Relaxed point defects in NaSn2TlK2O6 (Cm)

Each is one defect in a periodic cell, named by the atoms that it adds and removes. Nearby atoms may have rearranged, and its site needn't be the most stable one. Unless it was free, the lattice is the bulk crystal's, which may come from another functional.

Tl in place of one O atom (K10Na5O29Sn10Tl6, charge +1), loosely relaxed in r2SCAN:
60
Lattice="0 -9.8428 0 -7.6374 0 6.4875 -6.5226 -4.9214 -6.3293" pbc="T T T"
O -5.782 -9.841 -5.288
Tl -5.056 -4.926 -3.982
K -4.628 -11.407 -3.331
K -4.637 -8.139 -3.197
K -10.299 -11.404 -3.022
K -10.318 -8.258 -3.019
K -7.582 -6.491 -2.954
K -7.545 -13.157 -2.921
Tl -7.342 -9.788 -2.567
Tl -3.571 -4.41 -1.587
O -12.423 -11.636 -1.099
O -3.613 -9.811 -1.058
O -12.44 -8.035 -1.102
O -9.521 -6.732 -1.055
O -12.086 -4.906 -1.105
O -9.5 -12.89 -1.043
O -6.736 -11.548 -1.008
O -9.229 -9.79 -1.04
O -6.729 -8.004 -0.966
O -6.325 -4.888 -0.964
O -3.904 -6.724 -0.947
Sn -11.297 -13.085 -0.033
Sn -11.314 -6.572 -0.033
Sn -0.026 -6.559 -0.024
Sn -0.048 -3.295 -0.022
Sn -8.529 -11.418 0.14
Sn -2.838 -8.179 0.105
Na -8.489 -4.895 0.079
Na -11.336 -9.812 0.166
Na -5.661 -9.793 0.175
Sn -8.529 -8.157 0.178
Sn -5.683 -6.523 0.182
Sn -5.68 -3.203 0.221
Sn -2.879 -1.61 0.161
Na -2.601 -4.991 0.954
O -13.056 -12.93 1.118
O -13.09 -6.746 1.103
O -10.334 -11.655 1.172
O -7.797 -9.802 1.245
O -2.052 -9.835 1.15
O -10.34 -7.957 1.193
O -1.667 -6.901 1.234
O -10.687 -4.903 1.167
O -7.449 -3.025 1.213
O -1.725 -2.996 1.223
O -4.599 -7.995 1.277
O -7.477 -6.708 1.262
O -4.884 -4.918 1.327
O -4.614 -1.695 1.412
K -9.236 -3.291 2.955
Tl -3.827 -9.79 3.119
K -6.683 -8.263 3.215
K -9.469 -6.476 3.181
K -6.666 -1.523 3.239
Tl -6.594 -4.938 3.578
Tl -9.48 -9.832 3.725
O -8.762 -7.998 5.318
O -8.826 -1.881 5.318
O -8.497 -4.932 5.389
Na -7.7 -9.846 6.33

Tl in place of one O atom (K10Na5O29Sn10Tl6, charge +3), loosely relaxed in r2SCAN:
60
Lattice="0 -9.8428 0 -7.6374 0 6.4875 -6.5226 -4.9214 -6.3293" pbc="T T T"
O -5.789 -9.846 -5.214
O -5.411 -6.745 -5.191
Tl -5.865 -4.512 -5.084
Tl -7.541 -9.773 -3.405
K -4.722 -11.389 -2.958
K -10.361 -11.349 -3.014
K -4.697 -8.205 -3.027
K -7.529 -6.471 -2.962
K -10.381 -8.259 -2.949
K -7.634 -13.114 -2.843
Tl -4.478 -4.91 -2.392
O -9.425 -12.893 -1.093
O -6.623 -11.654 -0.962
O -9.196 -9.834 -1.008
O -3.519 -9.825 -0.971
O -12.388 -7.978 -0.992
O -6.655 -7.968 -0.992
O -9.514 -6.726 -1.023
O -6.324 -4.894 -0.967
O -3.891 -3.108 -0.955
O -3.882 -6.676 -0.945
O -12.165 -4.897 -0.947
O -12.464 -11.855 -0.696
Sn -0.129 -6.386 -0.107
Sn -11.081 -13.188 -0.019
Na -11.373 -9.866 0.034
Sn -8.45 -8.175 0.036
Sn -8.402 -11.435 0.059
Na -5.635 -9.806 0.062
Sn -2.792 -8.182 0.077
Sn -11.278 -6.582 0.076
Na -8.44 -4.936 0.068
Sn -2.765 -1.63 0.083
Sn -5.653 -6.575 0.187
Na -2.818 -4.864 0.228
Sn -5.636 -3.224 0.197
O -10.219 -11.685 1.179
O -1.953 -9.809 1.208
O -10.233 -8.048 1.202
O -1.677 -6.759 1.24
O -10.553 -4.913 1.184
O -1.698 -3.05 1.246
O -7.746 -9.809 1.265
O -4.537 -8.002 1.276
O -7.432 -6.719 1.269
O -4.935 -4.899 1.316
O -7.422 -3.09 1.275
O -4.527 -1.79 1.284
Tl -9.658 -9.83 2.701
Tl -3.843 -9.848 2.9
Tl -6.758 -4.879 2.967
K -9.516 -6.476 3.216
K -6.623 -8.185 3.274
K -9.508 -3.298 3.289
K -6.633 -1.579 3.259
Na -7.982 -9.815 5.224
O -8.762 -7.836 5.343
O -8.465 -4.811 5.36
O -8.751 -1.918 5.363
Sn -7.626 -3.226 6.465

Tl in place of one O atom (K10Na5O29Sn10Tl6, charge -1), loosely relaxed in r2SCAN:
60
Lattice="0 -9.8428 0 -7.6374 0 6.4875 -6.5226 -4.9214 -6.3293" pbc="T T T"
Sn -6.529 -8.116 -6.285
Sn -6.633 -11.528 -6.188
O -5.685 -9.444 -4.977
Tl -5.533 -4.194 -4.711
Tl -7.5 -9.784 -3.441
K -10.363 -8.335 -3.065
K -4.606 -8.043 -3.111
K -7.403 -6.394 -3.099
K -4.698 -11.34 -2.978
K -7.751 -13.094 -2.866
Tl -4.221 -4.919 -2.284
O -12.247 -11.572 -1.262
O -12.037 -5.053 -1.295
O -9.51 -6.782 -1.16
O -9.485 -12.897 -1.054
O -9.213 -9.833 -1.068
O -6.677 -7.965 -1.078
O -1.23 -7.918 -1.148
O -6.642 -11.658 -1.014
O -3.639 -9.857 -1.007
O -12.401 -8.04 -1.025
O -6.306 -4.901 -1.021
O -3.978 -6.762 -0.908
O -3.939 -3.066 -0.917
Sn -11.249 -13.079 -0.047
Sn -8.44 -11.43 0.021
Sn -8.466 -8.187 -0.036
Sn -11.271 -6.551 -0.003
Na -11.387 -9.847 0.123
Na -5.677 -9.816 0.058
Sn -2.879 -8.233 0.096
Na -8.45 -4.929 0.07
Sn -2.828 -1.607 0.084
Sn -5.711 -6.579 0.215
Sn -5.703 -3.255 0.218
Na -2.808 -4.899 0.252
O -1.964 -9.844 1.09
O -10.241 -8.062 1.13
O -13.091 -6.553 1.091
O -10.438 -5.076 1.116
O -10.152 -11.521 1.225
O -7.739 -9.797 1.2
O -7.5 -6.778 1.197
O -7.498 -3.056 1.19
O -4.687 -8.083 1.276
O -2.033 -6.763 1.291
O -4.953 -4.91 1.274
O -1.771 -3.02 1.254
O -4.609 -1.797 1.308
Tl -9.588 -9.805 2.762
K -9.342 -6.528 3.123
K -9.388 -3.376 3.069
K -6.671 -8.266 3.224
K -3.828 -6.473 3.224
K -6.726 -1.651 3.213
Tl -3.839 -0.078 3.173
Tl -6.648 -4.953 3.773
O -8.808 -1.98 5.313
O -8.39 -4.904 5.549
Na -7.847 -9.899 5.724

Tl in place of one O atom (K10Na5O29Sn10Tl6, charge -3), loosely relaxed in r2SCAN:
60
Lattice="0 -9.8428 0 -7.6374 0 6.4875 -6.5226 -4.9214 -6.3293" pbc="T T T"
O -5.789 -9.848 -5.351
O -5.525 -12.87 -5.294
O -5.518 -6.816 -5.272
K -7.423 -12.806 -3.585
K -7.398 -6.886 -3.535
K -4.653 -8.309 -3.259
K -4.663 -11.412 -3.246
K -10.217 -11.451 -3.132
K -10.22 -8.233 -3.117
Tl -4.441 -4.939 -2.84
Tl -9.803 -4.937 -2.48
Tl -7.471 -9.851 -2.428
Tl -6.973 -4.888 -1.51
O -3.808 -6.89 -1.209
O -3.804 -2.973 -1.187
O -12.383 -11.666 -1.079
O -3.633 -9.851 -1.139
O -12.38 -8.017 -1.074
O -12.104 -4.922 -0.976
O -9.65 -12.828 -0.929
O -6.869 -11.449 -0.919
O -9.313 -9.844 -0.895
O -6.873 -8.229 -0.938
O -9.644 -6.855 -0.91
Sn -2.803 -8.235 -0.058
Na -2.846 -4.914 -0.054
Sn -2.804 -1.613 -0.042
Na -11.364 -9.841 0.105
Sn -5.595 -6.616 0.102
Sn -5.593 -3.22 0.145
Sn -11.392 -13.109 0.159
Na -5.631 -9.84 0.241
Sn -11.393 -6.576 0.169
Na -14.119 -4.929 0.172
Sn -8.57 -11.481 0.288
Sn -8.564 -8.209 0.288
Na -8.559 -4.923 0.665
O -1.812 -6.687 0.873
O -1.806 -3.148 0.901
O -2.02 -9.839 1.032
O -4.54 -8.016 1.163
O -10.645 -4.918 1.197
O -4.539 -1.812 1.192
O -10.39 -11.652 1.336
O -10.384 -8.033 1.332
O -7.81 -9.844 1.381
O -4.73 -4.911 1.35
O -7.534 -6.863 1.464
O -7.54 -2.977 1.472
K -6.371 -8.36 3.237
Tl -6.555 -4.923 3.207
K -9.428 -6.539 3.317
K -9.446 -3.3 3.328
K -6.389 -1.486 3.255
Tl -9.368 -9.844 3.536
O -8.378 -4.915 5.201
O -8.616 -8.099 5.252
O -8.618 -1.753 5.272
Sn -7.645 -6.529 6.337
Sn -7.64 -3.312 6.353

Tl in place of one O atom (K10Na5O29Sn10Tl6, charge +2, atomic moments summing to 0.7 μB), loosely relaxed in r2SCAN:
60
Lattice="0 -9.8428 0 -7.6374 0 6.4875 -6.5226 -4.9214 -6.3293" pbc="T T T"
O -5.788 -9.836 -5.251
Tl -5.741 -4.423 -4.837
Tl -7.535 -9.795 -3.481
K -4.711 -8.168 -3.065
K -10.384 -11.366 -2.975
K -10.356 -8.267 -2.974
K -7.517 -6.474 -2.981
K -4.735 -11.395 -2.949
K -7.721 -13.108 -2.797
Tl -4.394 -4.927 -2.318
O -9.494 -6.738 -1.053
O -12.086 -4.932 -1.086
O -9.493 -12.893 -1.033
O -9.185 -9.833 -1.032
O -3.562 -9.825 -0.991
O -12.39 -7.997 -1.05
O -6.645 -7.963 -0.987
O -12.445 -11.718 -0.926
O -6.646 -11.667 -0.949
O -3.884 -6.705 -0.913
O -6.307 -4.901 -0.95
O -3.911 -3.098 -0.93
Sn -11.199 -13.146 0.02
Na -11.354 -9.839 0.043
Sn -8.45 -8.181 0.028
Sn -11.279 -6.566 0.027
Sn -8.438 -11.44 0.074
Na -5.648 -9.809 0.066
Sn -2.784 -8.203 0.075
Na -8.465 -4.924 0.085
Sn -2.782 -1.617 0.073
Sn -5.659 -6.58 0.222
Na -2.802 -4.875 0.229
Sn -5.66 -3.231 0.228
O -10.228 -11.613 1.207
O -1.954 -9.818 1.151
O -10.245 -8.046 1.169
O -1.633 -6.77 1.213
O -13.051 -6.721 1.207
O -10.565 -4.952 1.17
O -1.694 -3.051 1.217
O -7.753 -9.807 1.258
O -4.531 -8.008 1.3
O -7.445 -6.732 1.275
O -4.921 -4.904 1.333
O -7.448 -3.087 1.286
O -4.541 -1.788 1.298
Tl -9.643 -9.815 2.753
Tl -3.849 -9.865 2.968
Tl -6.721 -4.885 3.106
K -9.484 -6.499 3.17
K -9.499 -3.311 3.217
K -6.658 -8.243 3.258
K -6.678 -1.561 3.253
O -8.754 -7.868 5.318
O -8.477 -4.818 5.339
O -8.78 -1.924 5.314
Na -7.884 -9.847 5.501
Sn -7.722 -6.408 6.322
Sn -7.627 -3.217 6.424

Tl in place of one O atom (K10Na5O29Sn10Tl6, charge -2, atomic moments summing to 0.6 μB), loosely relaxed in r2SCAN:
60
Lattice="0 -9.8428 0 -7.6374 0 6.4875 -6.5226 -4.9214 -6.3293" pbc="T T T"
O -5.787 -9.847 -5.359
O -5.521 -12.876 -5.291
O -5.513 -6.814 -5.273
K -7.421 -12.816 -3.593
K -7.392 -6.876 -3.545
K -4.663 -11.387 -3.259
K -4.655 -8.334 -3.27
K -10.212 -11.456 -3.109
K -10.213 -8.239 -3.098
Tl -4.529 -4.927 -2.864
Tl -9.875 -4.948 -2.538
Tl -7.462 -9.853 -2.424
Tl -7.038 -4.874 -1.451
O -3.812 -6.868 -1.236
O -3.805 -2.987 -1.204
O -12.359 -11.676 -1.077
O -3.633 -9.851 -1.146
O -12.36 -8.007 -1.069
O -12.044 -4.923 -0.98
O -9.617 -12.898 -0.893
O -6.864 -11.45 -0.914
O -9.306 -9.844 -0.9
O -6.87 -8.227 -0.931
O -9.609 -6.785 -0.879
Sn -2.797 -8.231 -0.086
Sn -2.788 -1.612 -0.063
Na -2.839 -4.918 -0.036
Na -11.358 -9.842 0.104
Sn -5.587 -6.614 0.107
Sn -5.58 -3.224 0.144
Sn -11.39 -13.107 0.169
Na -5.622 -9.841 0.246
Sn -11.387 -6.578 0.177
Na -14.107 -4.927 0.15
Sn -8.561 -11.478 0.291
Sn -8.561 -8.21 0.29
Na -8.629 -4.922 0.714
O -1.803 -6.696 0.859
O -1.798 -3.142 0.895
O -2.017 -9.834 1.019
O -4.526 -8.01 1.153
O -4.523 -1.819 1.185
O -10.379 -11.662 1.329
O -10.377 -8.027 1.327
O -10.715 -4.92 1.309
O -4.74 -4.913 1.35
O -7.806 -9.841 1.381
O -7.52 -6.846 1.446
O -7.524 -2.994 1.455
K -6.4 -8.35 3.245
Tl -6.554 -4.924 3.211
K -9.449 -6.534 3.319
K -9.457 -3.303 3.333
K -6.417 -1.496 3.258
Tl -9.373 -9.844 3.534
O -8.604 -8.092 5.234
O -8.372 -4.917 5.189
O -8.604 -1.757 5.256
Sn -7.632 -6.529 6.327
Sn -7.636 -3.315 6.344

Tl in place of one K atom (K9Na5O30Sn10Tl6, charge +2), loosely relaxed in r2SCAN:
60
Lattice="0 -9.8428 0 -7.6374 0 6.4875 -6.5226 -4.9214 -6.3293" pbc="T T T"
O -5.597 -12.908 -5.257
O -5.813 -9.829 -5.312
O -5.504 -6.74 -5.311
Tl -7.332 -13.255 -3.623
K -4.542 -11.4 -3.262
K -4.562 -8.255 -3.317
K -10.237 -11.383 -3.161
K -7.33 -6.633 -3.243
Tl -7.328 -9.903 -2.639
Tl -4.641 -4.898 -2.608
Tl -9.867 -4.793 -2.439
O -11.926 -4.888 -1.194
O -6.829 -11.76 -1.111
O -3.594 -9.86 -1.123
O -9.237 -9.838 -1.069
O -12.455 -8 -1.089
O -1.157 -7.991 -1.124
O -9.599 -6.653 -1.101
O -3.98 -6.732 -1.062
O -3.979 -3.138 -1.096
O -9.65 -12.936 -0.979
O -12.46 -11.696 -1.01
O -6.768 -8.03 -1.03
O -6.442 -4.965 -1.007
Sn -0.069 -6.51 -0.051
Sn -2.919 -8.225 0.027
Sn -0.06 -3.264 -0.027
Sn -2.891 -1.67 0.039
Sn -8.54 -11.475 0.149
Na -11.328 -9.827 0.15
Na -5.652 -9.846 0.132
Sn -8.509 -8.222 0.12
Sn -11.387 -6.554 0.089
Na -2.855 -4.928 0.131
Sn -5.735 -3.299 0.117
Sn -11.399 -13.103 0.165
Sn -5.729 -6.571 0.15
Na -8.477 -4.928 0.284
O -10.297 -7.969 1.129
O -1.812 -3.088 1.096
O -10.33 -11.671 1.223
O -7.757 -9.858 1.18
O -2.134 -9.842 1.158
O -4.618 -8.014 1.204
O -7.494 -6.785 1.24
O -1.781 -6.836 1.194
O -10.7 -4.91 1.203
O -4.969 -4.924 1.23
O -7.488 -3.068 1.232
O -4.643 -1.839 1.151
K -3.683 -3.322 3.124
K -6.474 -1.524 3.12
K -6.521 -8.286 3.158
K -9.439 -6.493 3.184
K -9.42 -3.355 3.208
Tl -9.333 -9.842 3.717
Tl -6.507 -4.902 3.675
O -8.438 -4.912 5.28
O -8.779 -1.806 5.323
Na -7.645 -0.02 6.446

Tl in place of one Na atom (K10Na4O30Sn10Tl6, charge +2), loosely relaxed in r2SCAN:
60
Lattice="0 -9.8428 0 -7.6374 0 6.4875 -6.5226 -4.9214 -6.3293" pbc="T T T"
O -5.537 -13.014 -5.265
O -5.534 -6.673 -5.258
O -5.776 -9.842 -5.238
K -7.43 -13.182 -3.175
K -4.657 -11.453 -3.198
K -4.657 -8.236 -3.191
K -7.429 -6.506 -3.182
Tl -7.369 -9.844 -2.652
Tl -10.22 -4.923 -2.696
Tl -4.535 -4.922 -2.664
O -6.758 -11.664 -1.056
O -3.62 -9.843 -1.061
O -6.759 -8.021 -1.06
O -3.935 -6.738 -1.1
O -6.408 -4.922 -1.078
O -3.936 -3.102 -1.104
O -9.613 -12.933 -1.049
O -12.428 -11.68 -0.962
O -9.229 -9.844 -1.04
O -12.429 -8.005 -0.966
O -9.613 -6.752 -1.044
O -12.164 -4.923 -1.024
Sn -2.906 -8.197 0.011
Sn -0.044 -6.529 0.022
Sn -0.047 -3.312 0.023
Sn -2.9 -1.646 0.01
Sn -11.333 -13.106 0.15
Sn -8.511 -11.507 0.092
Na -11.33 -9.842 0.12
Sn -8.515 -8.18 0.092
Sn -5.698 -6.558 0.117
Na -2.831 -4.922 0.109
Sn -5.701 -3.285 0.118
Na -5.658 -9.842 0.163
Sn -11.331 -6.581 0.151
Na -8.47 -4.924 0.156
O -1.992 -9.842 1.088
O -1.797 -6.795 1.098
O -1.8 -3.051 1.097
O -7.808 -9.843 1.229
O -10.288 -8.027 1.25
O -4.626 -8.002 1.181
O -7.476 -6.77 1.207
O -10.595 -4.922 1.167
O -4.933 -4.921 1.173
O -7.478 -3.076 1.206
O -4.622 -1.842 1.182
O -10.288 -11.66 1.252
Tl -9.524 -9.844 3.015
K -3.684 -6.484 3.11
K -3.687 -3.361 3.118
K -6.558 -8.252 3.189
K -9.383 -6.484 3.233
K -9.385 -3.36 3.238
K -6.557 -1.593 3.184
Tl -6.481 -4.922 3.685
O -8.67 -8.069 5.35
O -8.396 -4.921 5.322
O -8.669 -1.773 5.352
Tl -7.675 -9.845 6.412

Tl in place of one Na atom (K10Na4O30Sn10Tl6, charge +1, atomic moments summing to 0.9 μB), loosely relaxed in r2SCAN:
60
Lattice="0 -9.8428 0 -7.6374 0 6.4875 -6.5226 -4.9214 -6.3293" pbc="T T T"
O -5.471 -12.904 -5.215
O -5.787 -9.845 -5.238
O -5.475 -6.78 -5.212
K -7.401 -13.187 -3.204
K -4.642 -11.437 -3.17
K -4.641 -8.25 -3.171
K -7.401 -6.501 -3.208
Tl -7.381 -9.844 -2.68
Tl -10.172 -4.921 -2.702
Tl -4.545 -4.924 -2.66
O -6.761 -11.665 -1.062
O -3.622 -9.841 -1.091
O -6.758 -8.022 -1.072
O -3.961 -6.728 -1.087
O -12.013 -4.92 -1.077
O -6.427 -4.919 -1.073
O -3.96 -3.118 -1.096
O -9.596 -12.915 -1.042
O -12.428 -11.681 -0.982
O -9.234 -9.842 -1.048
O -12.426 -8.009 -0.992
O -9.597 -6.772 -1.034
Sn -2.901 -8.193 0.013
Sn -0.053 -6.538 0.032
Sn -0.047 -3.31 0.03
Sn -2.91 -1.651 0.011
Sn -8.513 -11.497 0.092
Na -11.333 -9.844 0.14
Sn -8.506 -8.19 0.091
Sn -5.713 -6.559 0.117
Na -8.487 -4.924 0.145
Na -2.83 -4.923 0.111
Sn -5.706 -3.284 0.118
Sn -11.325 -13.096 0.154
Na -5.652 -9.839 0.151
Sn -11.332 -6.59 0.151
O -2.105 -9.846 1.121
O -1.808 -6.791 1.135
O -1.807 -3.051 1.125
O -7.785 -9.844 1.219
O -4.638 -7.997 1.175
O -7.482 -6.768 1.207
O -10.601 -4.924 1.183
O -4.941 -4.923 1.17
O -7.48 -3.075 1.2
O -4.641 -1.842 1.181
O -10.27 -11.644 1.259
O -10.269 -8.041 1.25
Tl -9.471 -9.84 3.066
K -3.701 -6.489 3.12
K -3.704 -3.353 3.122
K -6.554 -8.254 3.197
K -9.387 -6.455 3.202
K -9.388 -3.389 3.204
K -6.555 -1.59 3.194
Tl -6.492 -4.924 3.72
O -8.759 -7.938 5.304
O -8.393 -4.922 5.336
O -8.761 -1.907 5.311
Tl -7.69 -9.842 6.363

Sn in place of one O atom (K10Na5O29Sn11Tl5, charge +2), loosely relaxed in r2SCAN:
60
Lattice="0 -9.8428 0 -7.6374 0 6.4875 -6.5226 -4.9214 -6.3293" pbc="T T T"
O -5.805 -9.824 -5.363
Tl -4.983 -4.891 -3.899
K -4.581 -11.404 -3.335
K -4.607 -8.13 -3.204
K -7.51 -13.158 -2.986
K -10.337 -11.435 -3.015
K -10.36 -8.239 -3.013
K -7.516 -6.493 -2.967
Tl -10.272 -4.904 -2.851
Tl -7.29 -9.803 -2.57
Sn -3.365 -4.587 -1.477
O -1.239 -1.86 -1.155
O -9.53 -12.946 -1.086
O -12.48 -11.633 -1.124
O -9.204 -9.814 -1.102
O -12.504 -8.013 -1.134
O -9.553 -6.718 -1.073
O -12.097 -4.902 -1.126
O -6.692 -11.606 -1.041
O -3.575 -9.796 -1.025
O -6.714 -8.013 -0.97
O -6.347 -4.945 -0.976
O -1.146 -4.892 -0.985
O -3.859 -6.556 -0.906
Sn -11.335 -13.066 -0.028
Sn -11.353 -6.584 -0.019
Sn -0.066 -6.545 -0.025
Sn -0.077 -3.269 -0.025
Sn -8.502 -11.448 0.09
Na -11.356 -9.821 0.103
Sn -8.539 -8.191 0.144
Na -8.503 -4.905 0.098
Na -5.634 -9.818 0.173
Sn -2.831 -8.151 0.154
Sn -5.724 -6.534 0.201
Sn -5.664 -3.296 0.152
Sn -2.793 -1.518 0.234
O -13.068 -12.9 1.135
O -10.32 -11.641 1.101
O -10.356 -7.994 1.141
O -13.103 -6.742 1.119
O -10.697 -4.9 1.136
O -7.792 -9.83 1.198
O -2.003 -9.764 1.197
O -4.608 -7.972 1.22
O -7.516 -6.738 1.248
Na -2.615 -4.924 1.2
O -7.433 -3.056 1.167
O -4.571 -1.814 1.22
O -1.688 -6.856 1.257
O -1.718 -2.942 1.255
O -4.994 -4.949 1.429
K -9.253 -3.219 2.92
K -9.428 -6.529 3.079
K -6.609 -1.516 3.136
K -6.642 -8.292 3.168
Tl -6.659 -4.937 3.469
Tl -9.443 -9.811 3.754
O -8.801 -7.966 5.334
Na -7.665 -9.81 6.376

Sn in place of one O atom (K10Na5O29Sn11Tl5, charge +4), loosely relaxed in r2SCAN:
60
Lattice="0 -9.8428 0 -7.6374 0 6.4875 -6.5226 -4.9214 -6.3293" pbc="T T T"
O -5.924 -9.816 -5.367
Tl -4.845 -4.896 -3.832
K -4.6 -11.402 -3.34
K -4.626 -8.212 -3.3
K -7.485 -13.143 -3.11
K -7.469 -6.479 -3.038
Tl -10.22 -4.887 -2.731
Tl -7.23 -9.843 -2.403
O -3.869 -6.681 -1.159
O -9.57 -12.934 -1.073
O -12.489 -11.62 -1.085
O -9.224 -9.816 -1.088
O -3.594 -9.833 -1.088
O -12.494 -8.017 -1.096
O -9.561 -6.718 -1.068
O -12.063 -4.9 -1.111
O -6.766 -11.689 -0.984
O -6.749 -8.031 -1.007
O -6.41 -4.918 -0.957
Sn -3.344 -4.712 -0.967
Sn -0.076 -6.59 -0.05
Sn -11.358 -13.068 0.003
Sn -2.837 -8.176 0.042
Sn -11.342 -6.576 0.007
Sn -0.061 -3.215 -0.045
Sn -8.59 -11.444 0.141
Na -11.377 -9.814 0.147
Sn -5.723 -6.595 0.093
Sn -2.729 -1.456 0.129
Na -5.616 -9.851 0.22
Sn -8.555 -8.182 0.151
Na -8.55 -4.929 0.153
Sn -5.883 -3.313 0.175
O -4.542 -4.883 0.931
O -4.542 -1.987 0.912
O -2.005 -9.735 1.144
O -4.598 -7.95 1.124
O -1.747 -6.855 1.133
O -13.105 -6.68 1.142
O -13.102 -12.948 1.16
O -10.368 -11.653 1.16
O -7.792 -9.832 1.192
O -10.351 -7.984 1.166
O -7.458 -6.723 1.217
O -10.679 -4.898 1.167
O -1.729 -2.883 1.163
O -7.534 -3.073 1.282
Na -2.124 -4.876 1.579
K -9.421 -6.497 3.093
K -9.389 -3.294 3.053
K -6.601 -8.272 3.154
K -3.83 -6.514 3.24
K -3.838 -3.265 3.244
K -6.618 -1.502 3.185
Tl -9.436 -9.789 3.599
Tl -6.636 -4.917 3.661
O -8.772 -7.988 5.266
O -8.814 -1.837 5.271
O -8.754 -4.92 5.378
Na -7.645 -9.791 6.324

Sn in place of one O atom (K10Na5O29Sn11Tl5, charge +6), loosely relaxed in r2SCAN:
60
Lattice="0 -9.8428 0 -7.6374 0 6.4875 -6.5226 -4.9214 -6.3293" pbc="T T T"
O -5.946 -9.82 -5.389
O -5.588 -6.7 -5.352
O -5.533 -12.942 -5.349
Na -7.783 -9.746 -3.979
Tl -4.904 -4.873 -3.733
K -4.444 -11.552 -3.486
K -4.471 -7.985 -3.36
K -7.587 -13.073 -3.2
K -7.571 -6.513 -3.155
Tl -10.306 -4.895 -2.708
Tl -6.196 -9.869 -1.914
O -9.102 -9.798 -1.217
O -9.638 -12.977 -1.096
O -12.477 -11.613 -1.115
O -3.747 -9.801 -1.073
O -12.501 -8.025 -1.12
O -6.795 -7.86 -1.066
O -9.639 -6.68 -1.09
O -3.81 -6.498 -1.111
O -12.115 -4.906 -1.107
O -6.861 -11.838 -1.009
O -6.476 -4.921 -0.974
Sn -11.396 -13.092 -0.005
Sn -8.609 -11.447 0.014
Na -11.392 -9.803 -0.012
Sn -2.894 -8.199 -0.04
Sn -8.559 -8.146 0.015
Sn -11.402 -6.568 0.012
Sn -2.847 -5.05 -0.047
Sn -2.786 -1.442 0.002
Sn -5.762 -6.538 0.076
Na -8.608 -4.932 0.146
Sn -5.968 -3.364 0.177
O -4.542 -2.063 0.749
Na -5.529 -9.876 0.859
O -2.045 -3.332 0.886
O -4.628 -4.855 0.997
O -10.352 -11.608 1.101
O -7.824 -9.818 1.144
O -2.051 -9.764 1.089
O -10.341 -8.022 1.117
O -4.586 -7.873 1.091
O -1.925 -6.506 1.058
O -7.485 -6.728 1.225
O -10.761 -4.909 1.196
O -7.576 -3.051 1.325
Tl -9.555 -9.771 2.841
K -9.46 -6.464 3.128
K -9.47 -3.364 3.075
K -6.707 -8.249 3.232
K -3.829 -6.475 3.247
K -3.87 -3.266 3.203
K -6.813 -1.504 3.329
Tl -6.633 -4.923 3.437
O -8.809 -7.924 5.345
O -8.753 -4.894 5.29
O -8.866 -1.892 5.282
Na -7.707 -9.792 6.259
Sn -7.656 -6.582 6.377
Sn -7.69 -3.251 6.351

Sn in place of one O atom (K10Na5O29Sn11Tl5, charge -2), loosely relaxed in r2SCAN:
60
Lattice="0 -9.8428 0 -7.6374 0 6.4875 -6.5226 -4.9214 -6.3293" pbc="T T T"
O -5.818 -9.846 -5.353
O -5.533 -12.878 -5.302
O -5.529 -6.809 -5.291
K -7.433 -12.823 -3.579
K -7.424 -6.855 -3.569
K -4.663 -11.408 -3.261
K -4.659 -8.289 -3.259
K -10.216 -11.432 -3.165
K -10.224 -8.25 -3.16
Tl -4.414 -4.931 -2.82
Tl -9.816 -4.932 -2.473
Tl -7.444 -9.842 -2.436
Sn -6.927 -4.906 -1.496
O -3.886 -6.874 -1.169
O -3.879 -2.974 -1.171
O -12.407 -11.656 -1.078
O -3.658 -9.845 -1.146
O -12.404 -8.03 -1.079
O -12.094 -4.922 -1.002
O -9.658 -12.825 -0.947
O -6.853 -11.457 -0.912
O -9.312 -9.842 -0.925
O -6.854 -8.219 -0.922
O -9.655 -6.859 -0.935
Sn -2.843 -8.229 -0.051
Na -2.881 -4.918 -0.055
Sn -2.841 -1.616 -0.048
Sn -11.4 -13.112 0.15
Na -11.366 -9.842 0.134
Sn -5.65 -6.64 0.139
Na -14.139 -4.923 0.148
Sn -5.656 -3.195 0.15
Sn -11.399 -6.574 0.155
Sn -8.582 -11.472 0.265
Na -5.643 -9.84 0.251
Sn -8.577 -8.213 0.267
Na -8.551 -4.925 0.704
O -1.842 -6.685 0.887
O -1.84 -3.158 0.896
O -2.05 -9.842 1.023
O -4.573 -8.021 1.185
O -10.649 -4.92 1.184
O -4.571 -1.819 1.194
O -10.39 -11.663 1.32
O -10.386 -8.022 1.317
O -4.823 -4.921 1.256
O -7.831 -9.842 1.366
O -7.497 -6.865 1.415
O -7.502 -2.973 1.415
K -6.395 -8.358 3.234
K -6.413 -1.486 3.246
K -9.413 -6.544 3.283
K -9.429 -3.296 3.292
Tl -6.519 -4.919 3.438
Tl -9.383 -9.842 3.558
O -8.389 -4.919 5.187
O -8.659 -8.081 5.256
O -8.655 -1.764 5.268
Sn -7.671 -6.538 6.355
Sn -7.668 -3.307 6.362
